Relaxed structures from a DFT study of an adlayer of CH3CH(CH2)CH3 on Al-terminated RuAl(100)

They can include metastable forms and reference structures, such as a clean host or a free molecule. Learned potentials proposed many of the starting structures, and made any amorphous part.

A slab (Al48C16H36Ru36), relaxed in rev-vdW-DF2 with the first 48 atoms held:
136
Lattice="10.7907 0 0 -4.1503 9.9606 0 0 0 27.5" pbc="T T F"
Al 0 0 6
Al 4.15 0.83 6
Al 8.3 1.66 6
Al 1.66 2.49 6
Al 5.81 3.32 6
Al -0.83 4.15 6
Al 3.32 4.98 6
Al 7.471 5.81 6
Al 0.83 6.64 6
Al 4.98 7.471 6
Al -1.66 8.3 6
Al 2.49 9.131 6
Ru 2.075 0.415 7.496
Ru 6.225 1.245 7.496
Ru -0.415 2.075 7.496
Ru 3.735 2.905 7.496
Ru 7.886 3.735 7.496
Ru 1.245 4.565 7.496
Ru 5.395 5.395 7.496
Ru -1.245 6.225 7.496
Ru 2.905 7.056 7.496
Ru 7.055 7.886 7.496
Ru 0.415 8.716 7.496
Ru 4.565 9.546 7.496
Al 0 0 8.993
Al 4.15 0.83 8.993
Al 8.3 1.66 8.993
Al 1.66 2.49 8.993
Al 5.81 3.32 8.993
Al -0.83 4.15 8.993
Al 3.32 4.98 8.993
Al 7.471 5.81 8.993
Al 0.83 6.64 8.993
Al 4.98 7.471 8.993
Al -1.66 8.3 8.993
Al 2.49 9.131 8.993
Ru 2.075 0.415 10.489
Ru 6.225 1.245 10.489
Ru -0.415 2.075 10.489
Ru 3.735 2.905 10.489
Ru 7.886 3.735 10.489
Ru 1.245 4.565 10.489
Ru 5.395 5.395 10.489
Ru -1.245 6.225 10.489
Ru 2.905 7.056 10.489
Ru 7.055 7.886 10.489
Ru 0.415 8.716 10.489
Ru 4.565 9.546 10.489
Al 4.142 0.836 11.995
Al 8.287 1.668 11.975
Al 1.658 2.494 11.974
Al 5.813 3.316 11.973
Al -0.817 4.145 11.975
Al 3.328 4.975 11.993
Al 7.463 5.816 11.993
Al 0.817 6.648 11.978
Al 4.978 7.473 11.973
Al -1.655 8.299 11.977
Al 2.501 9.123 11.977
Al -4.141 9.952 11.992
Ru 2.076 0.413 13.523
Ru 6.196 1.227 13.527
Ru -0.421 2.04 13.517
Ru 3.736 2.908 13.524
Ru 7.89 3.766 13.524
Ru 1.277 4.586 13.532
Ru 5.397 5.393 13.517
Ru -1.275 6.21 13.528
Ru 2.898 7.023 13.525
Ru 7.06 7.885 13.526
Ru 0.421 8.748 13.528
Ru 4.592 9.566 13.524
Al 8.277 1.679 14.789
Al 1.659 2.488 14.759
Al 5.809 3.319 14.766
Al -0.804 4.129 14.769
Al 0.804 6.662 14.792
Al 4.982 7.469 14.75
Al -1.66 8.297 14.78
Al 2.518 9.117 14.788
Al 4.118 0.855 15.079
Al 3.358 4.968 15.089
Al 7.442 5.821 15.084
Al -4.119 9.947 15.074
C 4.025 0.666 17.091
H 0.717 2.55 17.137
C 3.331 4.838 17.107
C 7.294 5.892 17.1
H 3.875 7.571 17.097
C 6.539 9.848 17.087
H 6.144 2.449 17.185
H -0.786 5.308 17.19
H 9.235 1.498 17.267
H 2.816 3.879 17.317
H 6.326 6.396 17.285
H -2.046 7.492 17.332
H 5.94 8.936 17.277
H -0.73 9.709 17.25
H 1.911 9.902 17.314
H 1.739 6.28 17.425
H 3.415 1.487 17.518
H 4.367 4.688 17.473
H 7.161 4.866 17.502
H -3.252 9.63 17.511
C 5.323 0.549 17.899
C 10.076 1.058 17.866
C 2.673 5.945 17.942
C -2.404 6.602 17.91
C 5.951 1.922 18.14
C 0.313 2.164 18.093
C -1.204 5.69 18.14
C 3.581 7.164 18.084
H -0.116 3.022 18.631
H 4.507 6.894 18.619
H 3.089 7.978 18.637
H 1.166 1.779 18.675
H 6.911 1.852 18.674
H 5.269 2.559 18.727
H -1.51 4.817 18.742
H -0.392 6.204 18.676
H 7.024 7.803 19.127
H 0.566 8.767 19.068
H 4.55 9.822 19.07
C 9.484 0.621 19.21
C 0.953 9.785 19.233
H 1.58 4.598 19.276
C 2.273 5.45 19.337
C -2.915 7.121 19.259
H 10.27 0.178 19.844
H 4.362 0.369 19.84
H 9.046 1.471 19.76
H -2.128 7.66 19.812
H 1.883 9.71 19.822
H 3.17 5.113 19.883
H 1.793 6.244 19.934
H 7.54 6.275 19.882

A slab (Al48C20H45Ru36), relaxed in rev-vdW-DF2 with the first 48 atoms held:
149
Lattice="10.7907 0 0 -4.1503 9.9606 0 0 0 27.5" pbc="T T F"
Al 0 0 6
Al 4.15 0.83 6
Al 8.3 1.66 6
Al 1.66 2.49 6
Al 5.81 3.32 6
Al -0.83 4.15 6
Al 3.32 4.98 6
Al 7.471 5.81 6
Al 0.83 6.64 6
Al 4.98 7.471 6
Al -1.66 8.3 6
Al 2.49 9.131 6
Ru 2.075 0.415 7.496
Ru 6.225 1.245 7.496
Ru -0.415 2.075 7.496
Ru 3.735 2.905 7.496
Ru 7.886 3.735 7.496
Ru 1.245 4.565 7.496
Ru 5.395 5.395 7.496
Ru -1.245 6.225 7.496
Ru 2.905 7.056 7.496
Ru 7.055 7.886 7.496
Ru 0.415 8.716 7.496
Ru 4.565 9.546 7.496
Al 0 0 8.993
Al 4.15 0.83 8.993
Al 8.3 1.66 8.993
Al 1.66 2.49 8.993
Al 5.81 3.32 8.993
Al -0.83 4.15 8.993
Al 3.32 4.98 8.993
Al 7.471 5.81 8.993
Al 0.83 6.64 8.993
Al 4.98 7.471 8.993
Al -1.66 8.3 8.993
Al 2.49 9.131 8.993
Ru 2.075 0.415 10.489
Ru 6.225 1.245 10.489
Ru -0.415 2.075 10.489
Ru 3.735 2.905 10.489
Ru 7.886 3.735 10.489
Ru 1.245 4.565 10.489
Ru 5.395 5.395 10.489
Ru -1.245 6.225 10.489
Ru 2.905 7.056 10.489
Ru 7.055 7.886 10.489
Ru 0.415 8.716 10.489
Ru 4.565 9.546 10.489
Al 4.179 0.813 11.974
Al 8.297 1.65 11.997
Al 1.649 2.496 11.957
Al 5.817 3.327 11.991
Al -0.857 4.167 11.982
Al 3.324 4.993 11.966
Al 7.494 5.799 11.99
Al 0.845 6.64 11.989
Al 4.979 7.471 11.999
Al -1.672 8.294 11.989
Al 2.478 9.142 11.986
Al 6.631 9.953 11.968
Ru 2.09 0.413 13.478
Ru -0.445 2.082 13.504
Ru 3.748 2.896 13.477
Ru 1.23 4.582 13.501
Ru 5.411 5.409 13.518
Ru 2.92 7.076 13.534
Ru 7.042 7.871 13.527
Ru 0.392 8.661 13.535
Ru 4.554 9.524 13.534
Ru 6.26 1.287 13.559
Ru 7.851 3.686 13.572
Ru -1.201 6.282 13.562
Al 0.005 0.001 14.737
Al 1.651 2.494 14.728
Al 3.322 4.979 14.726
Al 4.17 0.807 14.758
Al -0.851 4.172 14.772
Al 7.506 5.799 14.778
Al 2.458 9.149 14.781
Al 8.313 1.633 15.133
Al 5.739 3.312 15.076
Al 0.877 6.603 15.124
Al 5.009 7.437 15.129
Al -1.716 8.357 15.05
H 2.851 2.857 16.949
H 0.797 0.604 17.037
H -0.876 4.634 17.04
H 5.318 4.701 17.048
C -1.457 8.484 17.029
H 9.402 0.528 17.082
C 8.886 1.507 17.081
H 9.71 2.241 17.149
C 5.602 3.637 17.053
C 1.283 6.512 17.13
C 4.899 7.755 17.136
H -0.431 8.093 17.095
H 2.241 5.948 17.151
H 3.863 8.135 17.223
H 3.249 0.591 17.277
H 5.533 8.649 17.295
H 6.651 3.644 17.393
H 1.59 7.537 17.429
H 6.365 0.515 17.514
H 7.069 6.12 17.492
H -2.095 7.736 17.525
H 0.591 3.828 17.69
C -1.487 9.78 17.834
C 3.244 3.249 17.905
H 3.089 4.339 17.903
C -0.192 4.569 17.916
C 1.249 0.342 18.011
H 4.836 1.829 17.972
C 4.721 2.918 18.089
C 0.374 5.946 18.241
H 4.566 5.887 18.156
H -0.493 6.615 18.348
C 5.151 6.806 18.319
C 6.979 0.51 18.431
C 8.071 1.577 18.378
H 7.596 2.568 18.425
C 6.628 6.439 18.454
H -3.543 9.536 18.472
H 3.279 9.475 18.527
H 1.194 1.246 18.637
H 2.629 2.832 18.716
H -0.808 4.179 18.741
H 7.197 7.314 18.803
H 0.216 9.239 19.099
H 6.788 5.624 19.176
C -0.817 9.602 19.204
H 6.31 0.655 19.293
C 5.095 3.267 19.542
C 8.955 1.458 19.629
H 1.966 5.289 19.605
C 1.073 5.933 19.608
H 3.596 7.615 19.636
H 9.465 0.483 19.655
H 9.731 2.237 19.653
H 6.162 3.106 19.747
C 4.67 7.383 19.658
H 3.355 0.582 19.778
H 4.867 4.323 19.758
H -1.374 8.858 19.799
H 1.394 6.948 19.887
H 5.214 8.308 19.906
H 4.518 2.655 20.254
H 0.395 5.567 20.398
H 8.355 1.546 20.55
H 4.841 6.667 20.48

A slab (Al48C20H45Ru36), relaxed in rev-vdW-DF2 with the first 48 atoms held:
149
Lattice="10.7907 0 0 -4.1503 9.9606 0 0 0 27.5" pbc="T T F"
Al 0 0 6
Al 4.15 0.83 6
Al 8.3 1.66 6
Al 1.66 2.49 6
Al 5.81 3.32 6
Al -0.83 4.15 6
Al 3.32 4.98 6
Al 7.471 5.81 6
Al 0.83 6.64 6
Al 4.98 7.471 6
Al -1.66 8.3 6
Al 2.49 9.131 6
Ru 2.075 0.415 7.496
Ru 6.225 1.245 7.496
Ru -0.415 2.075 7.496
Ru 3.735 2.905 7.496
Ru 7.886 3.735 7.496
Ru 1.245 4.565 7.496
Ru 5.395 5.395 7.496
Ru -1.245 6.225 7.496
Ru 2.905 7.056 7.496
Ru 7.055 7.886 7.496
Ru 0.415 8.716 7.496
Ru 4.565 9.546 7.496
Al 0 0 8.993
Al 4.15 0.83 8.993
Al 8.3 1.66 8.993
Al 1.66 2.49 8.993
Al 5.81 3.32 8.993
Al -0.83 4.15 8.993
Al 3.32 4.98 8.993
Al 7.471 5.81 8.993
Al 0.83 6.64 8.993
Al 4.98 7.471 8.993
Al -1.66 8.3 8.993
Al 2.49 9.131 8.993
Ru 2.075 0.415 10.489
Ru 6.225 1.245 10.489
Ru -0.415 2.075 10.489
Ru 3.735 2.905 10.489
Ru 7.886 3.735 10.489
Ru 1.245 4.565 10.489
Ru 5.395 5.395 10.489
Ru -1.245 6.225 10.489
Ru 2.905 7.056 10.489
Ru 7.055 7.886 10.489
Ru 0.415 8.716 10.489
Ru 4.565 9.546 10.489
Al 4.145 0.83 11.989
Al 8.306 1.669 11.979
Al 1.65 2.51 11.994
Al 5.789 3.316 11.979
Al -0.824 4.13 11.98
Al 3.331 4.96 11.981
Al 7.476 5.805 11.978
Al 0.826 6.638 11.988
Al 4.966 7.471 11.966
Al -1.666 8.326 11.973
Al 2.506 9.134 11.968
Al -4.131 9.955 11.999
Ru 6.201 1.241 13.518
Ru 7.871 3.76 13.518
Ru 1.248 4.586 13.53
Ru 5.428 5.402 13.521
Ru -1.245 6.231 13.494
Ru 2.874 7.044 13.512
Ru 7.05 7.856 13.491
Ru 0.423 8.724 13.49
Ru 4.603 9.561 13.523
Ru 2.075 0.49 13.561
Ru -0.376 2.025 13.563
Ru 3.691 2.839 13.574
Al -0.828 4.14 14.749
Al -1.665 8.33 14.713
Al 8.294 1.683 14.768
Al 5.783 3.315 14.784
Al 3.339 4.963 14.76
Al 4.968 7.467 14.764
Al 2.507 9.129 14.761
Al 4.163 0.791 15.123
Al 7.498 5.813 15.085
Al 0.802 6.666 15.055
Al -4.108 9.879 15.079
Al 1.603 2.566 15.153
H 3.519 6.614 17.038
C 0.561 6.944 17.038
H -2.824 8.887 16.99
C -3.763 9.486 17.035
C 4.152 0.533 17.125
H -1.786 5.615 17.059
C 7.912 5.794 17.061
H -0.284 7.658 17.122
H 4.202 9.523 17.142
H 9.802 2.052 17.163
C 1.678 2.825 17.162
H 6.742 1.52 17.277
H 2.558 3.491 17.284
H 5.257 4.879 17.266
H 0.525 9.546 17.312
H 3.098 0.314 17.373
H 0.702 0.45 17.535
H 0.164 4.318 17.518
H 0.168 6.022 17.495
H 7.82 6.821 17.457
H 5.904 7.717 17.491
H 2.071 8.406 17.535
H 2.004 1.88 17.62
H 4.494 2.596 17.71
H 7.485 3.788 17.672
H 2.544 5.426 17.926
C 2.884 6.47 17.929
C 1.701 7.435 17.931
C 6.067 8.717 17.949
C 0.529 3.395 18.007
C 4.71 1.584 18.102
C -0.656 2.448 18.138
C 7.298 4.807 18.061
C 4.691 9.354 18.116
C 6.222 1.431 18.247
C 5.793 4.985 18.225
H 8.895 0.358 18.632
H 9.279 2.932 18.625
H 5.578 5.989 18.614
H 6.454 0.438 18.658
H 4.038 8.705 18.715
H -0.367 1.593 18.763
H 3.525 6.605 18.811
H 6.649 2.18 18.932
H 5.368 4.259 18.935
H -3.097 8.06 19.271
C 6.693 8.512 19.337
C 0.987 3.747 19.434
H -1.737 4.945 19.37
C 7.957 4.926 19.444
C 1.207 7.674 19.364
H 0.326 8.333 19.372
H 2.985 1.52 19.456
C 4.082 1.481 19.499
H 1.892 4.368 19.452
H 0.912 6.717 19.824
H 6.805 9.488 19.839
H 7.647 5.862 19.932
H 4.367 0.53 19.975
H 1.217 2.819 19.982
H 0.2 4.273 19.999
H 6.066 7.877 19.985
H 1.986 8.128 20
H 7.669 4.094 20.11
H 4.424 2.299 20.156

A slab (Al48C20H45Ru36), relaxed in rev-vdW-DF2 with the first 48 atoms held:
149
Lattice="10.7907 0 0 -4.1503 9.9606 0 0 0 27.5" pbc="T T F"
Al 0 0 6
Al 4.15 0.83 6
Al 8.3 1.66 6
Al 1.66 2.49 6
Al 5.81 3.32 6
Al -0.83 4.15 6
Al 3.32 4.98 6
Al 7.471 5.81 6
Al 0.83 6.64 6
Al 4.98 7.471 6
Al -1.66 8.3 6
Al 2.49 9.131 6
Ru 2.075 0.415 7.496
Ru 6.225 1.245 7.496
Ru -0.415 2.075 7.496
Ru 3.735 2.905 7.496
Ru 7.886 3.735 7.496
Ru 1.245 4.565 7.496
Ru 5.395 5.395 7.496
Ru -1.245 6.225 7.496
Ru 2.905 7.056 7.496
Ru 7.055 7.886 7.496
Ru 0.415 8.716 7.496
Ru 4.565 9.546 7.496
Al 0 0 8.993
Al 4.15 0.83 8.993
Al 8.3 1.66 8.993
Al 1.66 2.49 8.993
Al 5.81 3.32 8.993
Al -0.83 4.15 8.993
Al 3.32 4.98 8.993
Al 7.471 5.81 8.993
Al 0.83 6.64 8.993
Al 4.98 7.471 8.993
Al -1.66 8.3 8.993
Al 2.49 9.131 8.993
Ru 2.075 0.415 10.489
Ru 6.225 1.245 10.489
Ru -0.415 2.075 10.489
Ru 3.735 2.905 10.489
Ru 7.886 3.735 10.489
Ru 1.245 4.565 10.489
Ru 5.395 5.395 10.489
Ru -1.245 6.225 10.489
Ru 2.905 7.056 10.489
Ru 7.055 7.886 10.489
Ru 0.415 8.716 10.489
Ru 4.565 9.546 10.489
Al 4.144 0.815 12
Al 8.298 1.671 11.971
Al 1.653 2.507 11.992
Al 5.791 3.309 11.974
Al -0.83 4.149 11.984
Al 3.33 4.957 11.969
Al 7.497 5.815 11.986
Al 0.808 6.646 11.996
Al 4.977 7.476 11.96
Al -1.656 8.312 11.991
Al 2.493 9.137 11.968
Al -4.129 9.947 11.994
Ru 6.198 1.241 13.519
Ru -0.385 2.033 13.53
Ru 7.87 3.767 13.516
Ru 1.248 4.594 13.514
Ru 5.429 5.398 13.49
Ru 2.885 7.041 13.482
Ru 7.055 7.857 13.506
Ru 0.427 8.707 13.542
Ru 4.604 9.565 13.511
Ru 2.064 0.475 13.554
Ru 3.688 2.844 13.562
Ru -1.235 6.232 13.572
Al 8.291 1.689 14.747
Al 3.348 4.957 14.738
Al 4.966 7.464 14.746
Al 5.782 3.317 14.778
Al -0.823 4.135 14.762
Al -1.669 8.33 14.759
Al 2.518 9.13 14.753
Al 4.144 0.813 15.101
Al 1.582 2.56 15.114
Al 7.46 5.808 15.103
Al 0.858 6.654 15.125
Al -4.116 9.888 15.072
H 9.607 1.866 16.845
H 2.577 6.632 16.949
H 4.718 5.554 16.961
H 4.144 9.662 16.983
C 3.947 0.654 17.091
C 1.377 2.861 17.116
C 7.529 5.658 17.124
C 1.479 6.525 17.072
H -2.916 8.999 17.1
C -3.889 9.537 17.057
H 2.857 0.617 17.246
H -0.23 4.328 17.175
H 6.598 1.367 17.293
H 8.54 5.242 17.304
H 5.822 7.714 17.325
H 0.135 9.599 17.332
H 2.199 3.564 17.365
H 1.337 5.482 17.385
H 6.505 3.795 17.464
H -1.008 7.658 17.5
H 0.455 0.505 17.607
H 7.582 6.669 17.559
H 1.642 1.944 17.658
H 4.464 2.657 17.719
C 0.087 3.417 17.745
C 9.686 2.458 17.772
H 8.741 2.997 17.923
C 6.536 4.803 17.936
H 1.342 8.482 17.893
C 5.903 8.689 17.85
C 4.491 9.258 17.949
C 5.098 5.327 17.972
C 4.581 1.623 18.099
C 1.053 7.465 18.207
C 6.069 1.326 18.26
H 3.778 8.483 18.264
H 4.419 4.591 18.43
C -0.457 7.44 18.432
H 9.796 1.74 18.595
H 5.024 6.248 18.566
H 8.581 0.109 18.686
H 6.202 0.311 18.665
H -0.781 6.444 18.77
H 6.563 2.022 18.952
C 0.348 3.847 19.198
H -0.775 8.179 19.185
H 1.22 4.508 19.271
H 7.414 7.947 19.267
C 6.426 8.431 19.273
H 2.835 1.768 19.422
C 7.004 4.627 19.39
H 2.847 7.019 19.403
C 3.911 1.55 19.479
H 7.99 4.144 19.455
C 1.774 7.214 19.544
H -0.518 4.353 19.652
H 0.565 2.947 19.799
H 6.535 9.398 19.794
H 4.027 0.538 19.902
H 7.087 5.612 19.876
H 5.738 7.811 19.87
H 6.291 4.025 19.977
H 1.348 6.35 20.075
H 4.365 2.264 20.187
H 1.673 8.086 20.213

A slab (Al48C20H45Ru36), relaxed in rev-vdW-DF2 with the first 48 atoms held:
149
Lattice="10.7907 0 0 -4.1503 9.9606 0 0 0 27.5" pbc="T T F"
Al 0 0 6
Al 4.15 0.83 6
Al 8.3 1.66 6
Al 1.66 2.49 6
Al 5.81 3.32 6
Al -0.83 4.15 6
Al 3.32 4.98 6
Al 7.471 5.81 6
Al 0.83 6.64 6
Al 4.98 7.471 6
Al -1.66 8.3 6
Al 2.49 9.131 6
Ru 2.075 0.415 7.496
Ru 6.225 1.245 7.496
Ru -0.415 2.075 7.496
Ru 3.735 2.905 7.496
Ru 7.886 3.735 7.496
Ru 1.245 4.565 7.496
Ru 5.395 5.395 7.496
Ru -1.245 6.225 7.496
Ru 2.905 7.056 7.496
Ru 7.055 7.886 7.496
Ru 0.415 8.716 7.496
Ru 4.565 9.546 7.496
Al 0 0 8.993
Al 4.15 0.83 8.993
Al 8.3 1.66 8.993
Al 1.66 2.49 8.993
Al 5.81 3.32 8.993
Al -0.83 4.15 8.993
Al 3.32 4.98 8.993
Al 7.471 5.81 8.993
Al 0.83 6.64 8.993
Al 4.98 7.471 8.993
Al -1.66 8.3 8.993
Al 2.49 9.131 8.993
Ru 2.075 0.415 10.489
Ru 6.225 1.245 10.489
Ru -0.415 2.075 10.489
Ru 3.735 2.905 10.489
Ru 7.886 3.735 10.489
Ru 1.245 4.565 10.489
Ru 5.395 5.395 10.489
Ru -1.245 6.225 10.489
Ru 2.905 7.056 10.489
Ru 7.055 7.886 10.489
Ru 0.415 8.716 10.489
Ru 4.565 9.546 10.489
Al 4.144 0.815 11.999
Al 8.298 1.671 11.971
Al 1.653 2.508 11.992
Al 5.792 3.31 11.974
Al -0.83 4.149 11.983
Al 3.33 4.957 11.969
Al 7.497 5.815 11.986
Al 0.808 6.646 11.995
Al 4.977 7.476 11.959
Al -1.655 8.312 11.99
Al 2.493 9.137 11.968
Al -4.129 9.948 11.993
Ru 6.198 1.242 13.519
Ru -0.385 2.033 13.529
Ru 7.87 3.767 13.516
Ru 1.249 4.595 13.514
Ru 5.43 5.398 13.489
Ru 2.885 7.042 13.481
Ru 7.056 7.857 13.506
Ru 0.427 8.708 13.542
Ru 4.604 9.566 13.511
Ru 2.065 0.475 13.554
Ru 3.689 2.845 13.561
Ru -1.234 6.232 13.572
Al 8.292 1.69 14.747
Al 3.349 4.958 14.737
Al 4.967 7.465 14.745
Al 5.784 3.317 14.778
Al -0.823 4.136 14.761
Al -1.668 8.33 14.76
Al 2.518 9.13 14.752
Al 4.144 0.814 15.1
Al 1.583 2.561 15.112
Al 7.461 5.809 15.102
Al 0.859 6.655 15.125
Al -4.114 9.889 15.071
H 9.617 1.871 16.844
H 2.582 6.641 16.944
H 4.723 5.56 16.957
H 4.155 9.662 16.984
C 3.952 0.654 17.091
C 1.386 2.864 17.114
C 7.533 5.658 17.122
C 1.485 6.529 17.071
H -2.907 9.001 17.094
C -3.88 9.539 17.055
H 2.863 0.615 17.25
H -0.219 4.332 17.181
H 6.604 1.363 17.285
H 8.544 5.239 17.299
H 5.833 7.716 17.324
H 0.143 9.599 17.328
H 2.208 3.567 17.359
H 1.35 5.484 17.384
H 6.507 3.798 17.46
H -1.002 7.661 17.503
H 0.467 0.508 17.604
H 7.59 6.669 17.557
H 1.653 1.947 17.656
H 4.472 2.657 17.715
C 0.097 3.42 17.748
C 9.697 2.461 17.772
H 8.751 2.998 17.925
C 6.539 4.806 17.934
H 1.345 8.484 17.895
C 5.914 8.691 17.85
C 4.502 9.259 17.95
C 5.102 5.332 17.969
C 4.589 1.623 18.096
C 1.058 7.466 18.209
C 6.077 1.325 18.254
H 3.79 8.483 18.265
H 4.419 4.597 18.424
C -0.451 7.44 18.433
H 9.807 1.741 18.594
H 5.029 6.252 18.564
H 8.59 0.11 18.687
H 6.21 0.311 18.661
H -0.776 6.443 18.769
H 6.575 2.021 18.943
C 0.362 3.845 19.201
H -0.769 8.176 19.189
H 1.233 4.508 19.273
H 7.427 7.948 19.263
C 6.44 8.433 19.271
H 2.846 1.775 19.422
C 7.005 4.627 19.389
H 2.854 7.018 19.401
C 3.921 1.554 19.477
H 7.992 4.147 19.454
C 1.781 7.214 19.544
H -0.504 4.35 19.658
H 0.58 2.945 19.799
H 6.55 9.399 19.793
H 4.036 0.542 19.901
H 7.085 5.612 19.875
H 5.752 7.813 19.869
H 6.292 4.024 19.974
H 1.355 6.351 20.076
H 4.38 2.266 20.184
H 1.681 8.087 20.212

A slab (Al48C24H54Ru36), relaxed in rev-vdW-DF2 with the first 48 atoms held:
162
Lattice="10.7907 0 0 -4.1503 9.9606 0 0 0 27.5" pbc="T T F"
Al 0 0 6
Al 4.15 0.83 6
Al 8.3 1.66 6
Al 1.66 2.49 6
Al 5.81 3.32 6
Al -0.83 4.15 6
Al 3.32 4.98 6
Al 7.471 5.81 6
Al 0.83 6.64 6
Al 4.98 7.471 6
Al -1.66 8.3 6
Al 2.49 9.131 6
Ru 2.075 0.415 7.496
Ru 6.225 1.245 7.496
Ru -0.415 2.075 7.496
Ru 3.735 2.905 7.496
Ru 7.886 3.735 7.496
Ru 1.245 4.565 7.496
Ru 5.395 5.395 7.496
Ru -1.245 6.225 7.496
Ru 2.905 7.056 7.496
Ru 7.055 7.886 7.496
Ru 0.415 8.716 7.496
Ru 4.565 9.546 7.496
Al 0 0 8.993
Al 4.15 0.83 8.993
Al 8.3 1.66 8.993
Al 1.66 2.49 8.993
Al 5.81 3.32 8.993
Al -0.83 4.15 8.993
Al 3.32 4.98 8.993
Al 7.471 5.81 8.993
Al 0.83 6.64 8.993
Al 4.98 7.471 8.993
Al -1.66 8.3 8.993
Al 2.49 9.131 8.993
Ru 2.075 0.415 10.489
Ru 6.225 1.245 10.489
Ru -0.415 2.075 10.489
Ru 3.735 2.905 10.489
Ru 7.886 3.735 10.489
Ru 1.245 4.565 10.489
Ru 5.395 5.395 10.489
Ru -1.245 6.225 10.489
Ru 2.905 7.056 10.489
Ru 7.055 7.886 10.489
Ru 0.415 8.716 10.489
Ru 4.565 9.546 10.489
Al 4.149 0.873 11.947
Al -1.686 8.29 11.939
Al 10.757 0.014 11.981
Al 8.331 1.655 11.993
Al 1.645 2.486 11.975
Al 5.795 3.353 11.996
Al -0.802 4.152 12.001
Al 3.328 5.003 11.991
Al 7.448 5.786 11.98
Al 0.873 6.592 11.983
Al 4.976 7.476 11.993
Al 2.507 9.098 11.978
Ru 0.412 8.701 13.404
Ru 2.066 0.429 13.469
Ru 6.263 1.225 13.47
Ru 7.926 3.701 13.532
Ru -1.232 6.207 13.49
Ru 7.028 7.874 13.5
Ru -0.416 2.132 13.569
Ru 3.658 2.987 13.575
Ru 1.325 4.473 13.6
Ru 5.338 5.462 13.63
Ru 2.979 7.042 13.6
Ru 4.498 9.53 13.553
Al 10.758 0.02 14.733
Al 4.167 0.849 14.654
Al 5.809 3.31 14.74
Al 0.861 6.608 14.723
Al -1.656 8.315 14.689
Al 7.479 5.774 14.764
Al 2.346 9.093 15.012
Al 8.287 1.648 15.057
Al -0.792 4.21 15.084
Al 1.615 2.327 15.173
Al 4.998 7.634 15.215
Al 3.377 5.022 15.303
H -2.623 6.359 16.726
H -1.228 7.921 16.71
H 6.75 7.761 16.792
H 5.61 1.504 16.9
H 5.816 3.283 16.912
H -0.592 9.589 16.938
C 8.237 1.36 17.044
H 3.197 2.032 16.978
C 1.949 8.832 16.98
C 2.102 2.151 17.142
C -0.625 4.23 17.098
H 7.556 4.717 17.124
H 0.837 6.977 17.067
H 8.011 0.291 17.155
C 5.705 7.692 17.155
H 9.295 1.431 17.342
H 0.451 4.224 17.324
C 3.19 5.358 17.346
H 2.886 8.347 17.3
H -0.969 3.225 17.376
H 2.082 5.365 17.382
H 3.462 6.424 17.447
H 5.592 6.636 17.45
C -0.595 8.574 17.356
C 5.938 2.35 17.516
H 2.015 3.185 17.499
C 8.088 5.593 17.526
C 0.809 7.988 17.55
H 1.928 9.789 17.518
H 1.432 0.229 17.919
C 7.374 2.18 18.014
C -1.308 5.247 18.014
H -0.728 6.175 17.976
H 7.817 3.18 18.072
H 5.87 9.613 18.125
C 1.718 1.22 18.317
H 5.223 2.47 18.336
H 5.82 4.777 18.347
H 7.462 6.046 18.294
H -1.145 8.617 18.303
H 3.622 3.526 18.391
C 5.72 8.567 18.439
H -0.375 1.849 18.613
C 3.653 4.595 18.622
H 3.835 0.762 18.795
H -2.932 8.164 18.809
H 3.606 8.981 18.862
C 5.064 4.883 19.127
C 1.027 7.772 19.057
C 0.56 1.746 19.168
H 2 7.314 19.247
C 2.896 1.03 19.295
C 4.48 8.532 19.33
C 6.906 8.199 19.352
H 6.772 0.728 19.549
C 7.351 1.659 19.46
H 1.649 4.689 19.513
C -1.351 4.841 19.498
H 5.149 5.892 19.543
H 0.248 7.141 19.512
H 0.813 2.734 19.575
H 4.218 7.503 19.611
H 1.006 8.75 19.566
H 8.867 3.917 19.657
H 8.367 1.458 19.829
C 2.7 4.801 19.809
H 6.754 7.217 19.827
H 3.074 1.962 19.853
H 5.321 4.18 19.939
H -0.339 4.671 19.892
H 2.67 0.246 20.038
H 0.37 1.077 20.022
H 6.885 2.402 20.128
H -1.818 5.634 20.106
H 7.006 8.932 20.168
H 2.818 5.801 20.252
H 4.672 9.084 20.264
H 2.911 4.071 20.61
